Relaxed point defects in Bi3Te2S (P-3m1)

Each is one defect in a periodic cell, named by the atoms that it adds and removes. Nearby atoms may have rearranged, and its site needn't be the most stable one. Unless it was free, the lattice is the bulk crystal's, which may come from another functional.

One interstitial Pd atom (Bi42PdS14Te28, charge +2), relaxed in r2SCAN+rVV10:
85
Lattice="8.6349 7.478 0 10.7936 -3.739 0 -4.3175 0 -24.0447" pbc="T T T"
S 2.18 -1.227 -22.828
S 6.5 -1.23 -22.824
S 0.018 2.507 -22.826
S 4.335 2.513 -22.828
S 8.659 2.515 -22.834
S 12.972 2.506 -22.831
S 6.496 6.259 -22.831
Bi 0.006 0.022 -21.61
Bi 4.321 0.013 -21.609
Bi 8.64 0.01 -21.604
Bi 2.163 3.766 -21.613
Bi 6.476 3.757 -21.617
Bi 10.779 3.754 -21.616
Bi 15.119 3.751 -21.61
Te 4.364 -2.474 -19.497
Te 8.678 -2.476 -19.509
Te 2.196 1.262 -19.508
Te 6.522 1.269 -19.511
Te 10.831 1.264 -19.507
Te 4.361 4.992 -19.519
Te 8.673 4.991 -19.51
Bi 2.168 -1.235 -17.485
Bi 6.48 -1.248 -17.479
Bi 0.03 2.504 -17.465
Bi 4.349 2.49 -17.467
Bi 8.664 2.502 -17.455
Bi 12.984 2.488 -17.469
Bi 6.495 6.241 -17.463
Te 0.027 0.004 -15.684
Te 4.341 -0.014 -15.692
Te 8.679 -0.01 -15.669
Te 2.215 3.727 -15.672
Te 6.508 3.741 -15.673
Te 10.848 3.741 -15.682
Te 15.147 3.736 -15.692
Bi 10.655 1.14 -13.119
Bi 8.668 5.007 -13.052
Bi 6.349 1.253 -13.047
Bi 2.132 1.247 -12.9
Bi 4.254 5.034 -12.863
Bi 8.532 -2.504 -12.816
Bi 12.95 4.954 -12.836
Bi 8.609 2.471 -11.364
Pd 15.074 3.753 -11.299
Bi 10.817 -1.212 -11.172
Bi 4.335 2.507 -11.18
Bi 2.16 -1.259 -11.145
Bi 12.729 2.333 -11.142
Bi 6.567 -0.981 -10.976
Bi 6.734 6.168 -11.031
Te -0.014 0.017 -8.375
Te 4.273 0.019 -8.359
Te 8.63 0.026 -8.376
Te 12.929 0.003 -8.369
Te 6.452 3.728 -8.383
Te 10.768 3.747 -8.378
Te 15.068 3.736 -8.441
Bi 8.615 -2.498 -6.613
Bi 6.457 1.235 -6.584
Bi 15.103 1.246 -6.601
Bi 2.145 1.252 -6.553
Bi 10.795 1.255 -6.585
Bi 8.61 4.976 -6.603
Bi 12.934 4.989 -6.592
Te 10.738 -1.265 -4.56
Te 4.296 2.492 -4.557
Te 6.445 6.222 -4.551
Te 10.775 6.212 -4.557
Te 6.449 -1.27 -4.542
Te 8.611 2.487 -4.541
Te 12.94 2.485 -4.549
Bi 0.003 -0.005 -2.451
Bi 4.325 -0.022 -2.456
Bi 12.96 -0.014 -2.453
Bi 15.111 3.719 -2.456
Bi 8.637 -0.015 -2.442
Bi 6.489 3.723 -2.45
Bi 10.796 3.721 -2.45
S 8.63 -2.511 -1.229
S 2.147 1.234 -1.24
S 6.467 1.227 -1.231
S 10.788 1.228 -1.229
S 15.09 1.219 -1.236
S 8.629 4.967 -1.232
S 12.944 4.976 -1.234

One interstitial Pd atom (Bi42PdS14Te28, charge +4), relaxed in r2SCAN+rVV10:
85
Lattice="8.6349 7.478 0 10.7936 -3.739 0 -4.3175 0 -24.0447" pbc="T T T"
S 2.174 -1.235 -22.823
S 6.478 -1.219 -22.818
S -0.028 2.522 -22.836
S 4.315 2.501 -22.824
S 8.649 2.508 -22.822
S 12.949 2.516 -22.84
S 6.472 6.237 -22.827
Bi -0.022 0.024 -21.626
Bi 4.313 0.015 -21.602
Bi 8.632 0.02 -21.614
Bi 15.083 3.75 -21.622
Bi 2.151 3.777 -21.614
Bi 6.435 3.766 -21.599
Bi 10.762 3.763 -21.629
Te 8.65 -2.493 -19.501
Te 2.163 1.267 -19.5
Te 10.8 1.267 -19.48
Te 4.306 4.997 -19.508
Te 8.656 4.995 -19.478
Te 4.364 -2.505 -19.45
Te 6.456 1.285 -19.436
Bi -0.009 2.498 -17.552
Bi 6.468 -1.257 -17.454
Bi 2.154 -1.226 -17.47
Bi 6.462 6.233 -17.474
Bi 4.326 2.484 -17.447
Bi 8.654 2.533 -17.434
Bi 12.917 2.516 -17.419
Te -0.01 -0.001 -15.686
Te 4.339 -0.004 -15.668
Te 6.473 3.738 -15.658
Te 15.116 3.735 -15.662
Te 8.695 -0.024 -15.621
Te 2.069 3.717 -15.604
Te 10.801 3.774 -15.644
Pd 10.762 -1.159 -14.049
Bi 8.557 -2.491 -12.956
Bi 2.245 1.202 -12.993
Bi 8.68 4.915 -12.901
Bi 4.329 5.072 -12.882
Bi 6.367 1.329 -12.822
Bi 13.004 5.035 -12.83
Bi 10.762 1.376 -12.725
Bi 6.626 6.265 -11.17
Bi 2.147 -1.218 -11.137
Bi 10.841 -1.239 -11.13
Bi 6.514 -1.126 -11.091
Bi 4.235 2.64 -11.087
Bi 13.045 2.562 -11.085
Bi 8.543 2.53 -11.044
Te 0.002 -0.034 -8.394
Te 4.336 -0.036 -8.418
Te 8.646 -0.035 -8.404
Te 12.939 -0.035 -8.396
Te 6.464 3.717 -8.419
Te 10.782 3.72 -8.403
Te 15.101 3.699 -8.421
Bi 8.645 -2.538 -6.616
Bi 2.163 1.213 -6.588
Bi 6.475 1.202 -6.602
Bi 10.801 1.219 -6.613
Bi 15.114 1.209 -6.609
Bi 8.638 4.944 -6.601
Bi 12.967 4.948 -6.627
Te 6.468 -1.275 -4.58
Te 10.782 -1.296 -4.593
Te 4.314 2.45 -4.583
Te 8.63 2.46 -4.572
Te 12.943 2.452 -4.581
Te 6.454 6.183 -4.575
Te 10.783 6.188 -4.578
Bi 4.338 -0.051 -2.455
Bi 0.027 -0.034 -2.465
Bi 8.643 -0.038 -2.451
Bi 12.971 -0.03 -2.458
Bi 6.504 3.705 -2.459
Bi 10.812 3.695 -2.457
Bi 15.132 3.701 -2.459
S 8.634 -2.523 -1.245
S 2.151 1.206 -1.245
S 6.48 1.198 -1.232
S 10.801 1.208 -1.235
S 15.105 1.214 -1.243
S 8.635 4.943 -1.241
S 12.959 4.951 -1.234

One interstitial Pd atom (Bi42PdS14Te28), loosely relaxed in r2SCAN+rVV10:
85
Lattice="8.6349 7.478 0 10.7936 -3.739 0 -4.3175 0 -24.0447" pbc="T T T"
S 2.21 -1.236 -22.802
S 6.481 -1.133 -22.807
S -0.014 2.501 -22.802
S 8.615 2.531 -22.826
S 12.866 2.471 -22.813
S 4.314 2.562 -22.796
S 6.575 6.228 -22.819
Bi 15.106 3.785 -21.861
Bi 0.052 0.014 -21.581
Bi 4.301 0.071 -21.56
Bi 8.632 0.07 -21.57
Bi 10.752 3.743 -21.576
Bi 2.116 3.75 -21.572
Bi 6.481 3.779 -21.573
Te 4.16 -2.396 -19.49
Te 8.829 -2.382 -19.492
Te 2.181 1.262 -19.452
Te 6.49 1.267 -19.463
Te 10.804 1.262 -19.461
Te 4.301 4.869 -19.466
Te 8.633 5.011 -19.457
Pd 15.15 3.829 -19.15
Bi 6.481 -1.19 -17.415
Bi 4.322 2.482 -17.351
Bi 8.641 2.512 -17.396
Bi 12.938 2.51 -17.359
Bi 6.475 6.226 -17.39
Bi 2.127 -1.208 -17.33
Bi 0.04 2.509 -17.308
Te -0.029 -0.015 -15.554
Te 4.314 -0.014 -15.572
Te 8.649 -0.002 -15.588
Te 2.199 3.731 -15.559
Te 6.486 3.704 -15.584
Te 10.764 3.747 -15.583
Te 15.107 3.75 -15.619
Bi 2.149 1.247 -12.859
Bi 6.481 1.244 -12.861
Bi 10.795 1.256 -12.857
Bi 12.954 4.981 -12.854
Bi 8.626 -2.499 -12.845
Bi 4.328 5.008 -12.847
Bi 8.627 4.989 -12.829
Bi 4.314 2.477 -11.163
Bi 2.161 -1.258 -11.138
Bi 6.466 -1.261 -11.14
Bi 10.785 -1.259 -11.148
Bi 8.629 2.465 -11.141
Bi 12.947 2.471 -11.138
Bi 6.472 6.22 -11.115
Te 0.002 0.004 -8.409
Te 4.322 0.003 -8.402
Te 8.63 0.001 -8.403
Te 12.945 0 -8.412
Te 6.471 3.736 -8.405
Te 10.797 3.744 -8.413
Te 15.112 3.736 -8.409
Bi 8.635 -2.521 -6.622
Bi 2.161 1.223 -6.622
Bi 6.479 1.221 -6.614
Bi 10.793 1.226 -6.629
Bi 15.104 1.219 -6.624
Bi 8.635 4.96 -6.628
Bi 12.957 4.96 -6.625
Te 6.47 -1.273 -4.559
Te 10.782 -1.262 -4.577
Te 4.31 2.472 -4.558
Te 8.632 2.475 -4.556
Te 12.943 2.471 -4.557
Te 6.463 6.198 -4.574
Te 10.795 6.208 -4.577
Bi 0.01 -0.036 -2.508
Bi 4.327 -0.038 -2.472
Bi 8.645 -0.035 -2.472
Bi 12.951 -0.037 -2.478
Bi 6.482 3.701 -2.466
Bi 10.804 3.712 -2.473
Bi 15.127 3.694 -2.475
S 8.652 -2.536 -1.256
S 2.138 1.205 -1.255
S 10.783 1.229 -1.261
S 15.09 1.199 -1.258
S 8.631 4.976 -1.252
S 12.97 4.952 -1.261
S 6.475 1.212 -1.248

One interstitial Pd atom (Bi42PdS14Te28, charge +1, atomic moments summing to 0.8 μB), loosely relaxed in r2SCAN+rVV10:
85
Lattice="8.6349 7.478 0 10.7936 -3.739 0 -4.3175 0 -24.0447" pbc="T T T"
S 2.165 -1.221 -22.842
S 6.485 -1.204 -22.832
S -0.001 2.527 -22.831
S 4.332 2.532 -22.841
S 8.646 2.535 -22.834
S 12.96 2.537 -22.84
S 6.485 6.267 -22.84
Bi -0.01 0.034 -21.614
Bi 4.312 0.039 -21.612
Bi 8.635 0.048 -21.605
Bi 2.153 3.786 -21.615
Bi 6.462 3.782 -21.611
Bi 10.782 3.784 -21.613
Bi 15.102 3.785 -21.619
Te 4.345 -2.464 -19.507
Te 8.655 -2.461 -19.514
Te 2.178 1.285 -19.517
Te 6.481 1.283 -19.512
Te 10.811 1.269 -19.516
Te 4.334 5.015 -19.518
Te 8.652 5.014 -19.511
Bi 2.159 -1.212 -17.472
Bi 6.486 -1.207 -17.457
Bi 0.009 2.521 -17.497
Bi 4.327 2.519 -17.456
Bi 8.645 2.518 -17.455
Bi 6.476 6.262 -17.464
Bi 12.957 2.517 -17.448
Te 0.011 0.036 -15.667
Te 4.33 0.01 -15.682
Te 6.492 3.75 -15.683
Te 10.802 3.757 -15.689
Te 15.12 3.752 -15.681
Te 8.679 0.001 -15.648
Te 2.136 3.729 -15.639
Pd 10.84 -1.202 -14.112
Bi 8.55 -2.537 -12.875
Bi 2.246 1.194 -12.85
Bi 6.47 1.256 -12.84
Bi 10.817 1.347 -12.843
Bi 4.356 4.993 -12.835
Bi 8.646 4.968 -12.83
Bi 12.955 4.986 -12.8
Bi 10.794 -1.27 -11.211
Bi 2.145 -1.297 -11.099
Bi 6.47 -1.23 -11.111
Bi 4.338 2.507 -11.112
Bi 8.612 2.463 -11.114
Bi 13.016 2.476 -11.104
Bi 6.516 6.204 -11.11
Te -0.014 -0.008 -8.377
Te 4.307 -0.014 -8.379
Te 8.623 -0.016 -8.381
Te 12.929 -0.018 -8.387
Te 6.463 3.719 -8.395
Te 10.777 3.728 -8.386
Te 15.095 3.721 -8.391
Bi 8.628 -2.527 -6.598
Bi 2.155 1.214 -6.595
Bi 6.47 1.213 -6.605
Bi 10.785 1.214 -6.605
Bi 15.101 1.211 -6.613
Bi 8.627 4.953 -6.602
Bi 12.947 4.952 -6.608
Te 6.452 -1.275 -4.551
Te 10.767 -1.278 -4.556
Te 4.3 2.458 -4.554
Te 8.612 2.464 -4.558
Te 12.935 2.456 -4.557
Te 6.449 6.193 -4.56
Te 10.772 6.198 -4.56
Bi 0.002 -0.041 -2.461
Bi 4.319 -0.039 -2.454
Bi 8.636 -0.042 -2.456
Bi 12.956 -0.04 -2.459
Bi 6.481 3.699 -2.457
Bi 10.795 3.693 -2.46
Bi 15.112 3.699 -2.459
S 8.623 -2.53 -1.234
S 2.137 1.21 -1.234
S 6.464 1.208 -1.231
S 10.781 1.212 -1.233
S 15.094 1.209 -1.236
S 8.622 4.947 -1.235
S 12.94 4.945 -1.238

One interstitial Pd atom (Bi42PdS14Te28, charge +3, atomic moments summing to 0.8 μB), relaxed in r2SCAN+rVV10:
85
Lattice="8.6349 7.478 0 10.7936 -3.739 0 -4.3175 0 -24.0447" pbc="T T T"
S 2.176 -1.225 -22.834
S 6.497 -1.23 -22.831
S 0.015 2.51 -22.833
S 4.334 2.518 -22.835
S 8.655 2.52 -22.836
S 12.971 2.507 -22.836
S 6.493 6.255 -22.836
Bi 0.003 0.025 -21.616
Bi 4.32 0.016 -21.614
Bi 8.638 0.007 -21.61
Bi 15.115 3.75 -21.614
Bi 2.165 3.767 -21.614
Bi 6.477 3.758 -21.621
Bi 10.78 3.757 -21.62
Te 4.36 -2.469 -19.491
Te 8.673 -2.472 -19.502
Te 2.199 1.264 -19.498
Te 6.515 1.27 -19.5
Te 10.829 1.272 -19.496
Te 4.353 5.002 -19.501
Te 8.672 5.001 -19.501
Bi 2.165 -1.229 -17.48
Bi 6.478 -1.241 -17.48
Bi 0.028 2.509 -17.469
Bi 4.346 2.496 -17.461
Bi 8.658 2.51 -17.455
Bi 12.985 2.493 -17.469
Bi 6.495 6.247 -17.45
Te 0.025 0.014 -15.674
Te 4.339 -0.004 -15.685
Te 8.675 -0.001 -15.671
Te 2.207 3.739 -15.674
Te 6.506 3.75 -15.66
Te 10.836 3.75 -15.678
Te 15.141 3.75 -15.681
Bi 10.681 1.119 -13.117
Bi 8.729 4.985 -13.057
Bi 6.376 1.253 -13.025
Bi 2.128 1.261 -12.881
Bi 12.987 4.925 -12.857
Bi 4.276 5.05 -12.865
Bi 8.516 -2.512 -12.833
Bi 8.644 2.474 -11.354
Pd 15.093 3.77 -11.273
Bi 2.19 -1.251 -11.163
Bi 10.777 -1.217 -11.157
Bi 4.332 2.523 -11.182
Bi 12.73 2.357 -11.126
Bi 6.742 6.177 -11.078
Bi 6.53 -0.971 -10.933
Te -0.027 -0.003 -8.393
Te 4.271 0.005 -8.367
Te 8.631 0.018 -8.381
Te 12.925 -0.011 -8.374
Te 6.45 3.718 -8.396
Te 10.772 3.737 -8.387
Te 15.072 3.721 -8.423
Bi 8.613 -2.505 -6.611
Bi 2.138 1.242 -6.565
Bi 6.459 1.229 -6.588
Bi 15.103 1.229 -6.603
Bi 10.797 1.255 -6.585
Bi 8.606 4.969 -6.615
Bi 12.927 4.985 -6.586
Te 6.453 -1.274 -4.556
Te 10.742 -1.271 -4.569
Te 4.283 2.477 -4.569
Te 8.602 2.479 -4.555
Te 12.936 2.476 -4.557
Te 6.444 6.215 -4.565
Te 10.769 6.206 -4.566
Bi 4.318 -0.02 -2.458
Bi 15.112 3.717 -2.452
Bi -0.001 -0.005 -2.45
Bi 8.637 -0.011 -2.439
Bi 12.957 -0.016 -2.448
Bi 6.49 3.723 -2.448
Bi 10.798 3.721 -2.448
S 8.628 -2.513 -1.228
S 2.146 1.227 -1.234
S 6.465 1.226 -1.229
S 10.79 1.228 -1.224
S 15.091 1.22 -1.232
S 8.623 4.966 -1.231
S 12.942 4.971 -1.234
